Relaxed crystal structures

Hf6C5N (C2/m), relaxed in r2SCAN:
{"group": "C2/m", "cell": {"a": 10.342, "b": 4.618, "c": 6.542, "beta": 108.44}, "sites": [["Hf", "2a", 0, 0, 0], ["Hf", "4i", 0.3322, 0, 0.1675], ["Hf", "4i", 0.3333, 0, 0.6654], ["Hf", "2c", 0, 0, 0.5], ["C", "2d", 0, 0.5, 0.5], ["C", "4i", 0.167, 0, 0.3316], ["C", "4i", 0.1665, 0, 0.8353], ["N", "2b", 0, 0.5, 0]]}

Hf36C30F (C2/m), no spin, relaxed in r2SCAN:
{"group": "C2/m", "cell": {"a": 17.088, "b": 9.847, "c": 11.391, "beta": 109.56}, "sites": [["Hf", "4i", 0.2468, 0, 0.1311], ["Hf", "4i", 0.5799, 0, 0.1314], ["Hf", "4i", 0.9112, 0, 0.1341], ["Hf", "4i", 0.2464, 0, 0.6304], ["Hf", "4i", 0.5798, 0, 0.6308], ["Hf", "4i", 0.9131, 0, 0.6308], ["Hf", "8j", 0.0884, 0.1776, 0.1297], ["Hf", "8j", 0.4197, 0.1736, 0.1272], ["Hf", "8j", 0.7532, 0.1743, 0.1273], ["Hf", "8j", 0.0865, 0.1744, 0.6262], ["Hf", "8j", 0.4197, 0.1736, 0.6265], ["Hf", "8j", 0.7528, 0.1738, 0.6264], ["C", "4g", 0, 0.3324, 0], ["C", "4h", 0, 0.3331, 0.5], ["C", "8j", 0.3339, 0.3339, 0.0001], ["C", "8j", 0.3334, 0.3331, 0.5002], ["C", "4i", 0.5001, 0, 0.25], ["C", "4i", 0.833, 0, 0.2506], ["C", "4i", 0.1659, 0, 0.2489], ["C", "8j", 0, 0.1675, 0.2489], ["C", "8j", 0.3333, 0.168, 0.2501], ["C", "8j", 0.6671, 0.167, 0.2504], ["F", "2a", 0, 0, 0]]}

Hf36C30N (C2/m), no spin, relaxed in r2SCAN:
{"group": "C2/m", "cell": {"a": 17.054, "b": 9.832, "c": 11.373, "beta": 109.53}, "sites": [["Hf", "4i", 0.2473, 0, 0.1314], ["Hf", "4i", 0.58, 0, 0.1308], ["Hf", "4i", 0.9157, 0, 0.1259], ["Hf", "4i", 0.2464, 0, 0.6321], ["Hf", "4i", 0.5798, 0, 0.6303], ["Hf", "4i", 0.913, 0, 0.6298], ["Hf", "8j", 0.0831, 0.1674, 0.1222], ["Hf", "8j", 0.4192, 0.1727, 0.1269], ["Hf", "8j", 0.7529, 0.1735, 0.1267], ["Hf", "8j", 0.0862, 0.1733, 0.6276], ["Hf", "8j", 0.4198, 0.1744, 0.628], ["Hf", "8j", 0.7538, 0.1742, 0.628], ["C", "4g", 0, 0.3336, 0], ["C", "4h", 0, 0.333, 0.5], ["C", "8j", 0.3331, 0.3333, 0], ["C", "8j", 0.3333, 0.3334, 0.5002], ["C", "4i", 0.5002, 0, 0.2499], ["C", "4i", 0.8327, 0, 0.25], ["C", "4i", 0.1668, 0, 0.2504], ["C", "8j", -0.0001, 0.1682, 0.2499], ["C", "8j", 0.3333, 0.1683, 0.2499], ["C", "8j", 0.6671, 0.167, 0.2512], ["N", "2a", 0, 0, 0]]}
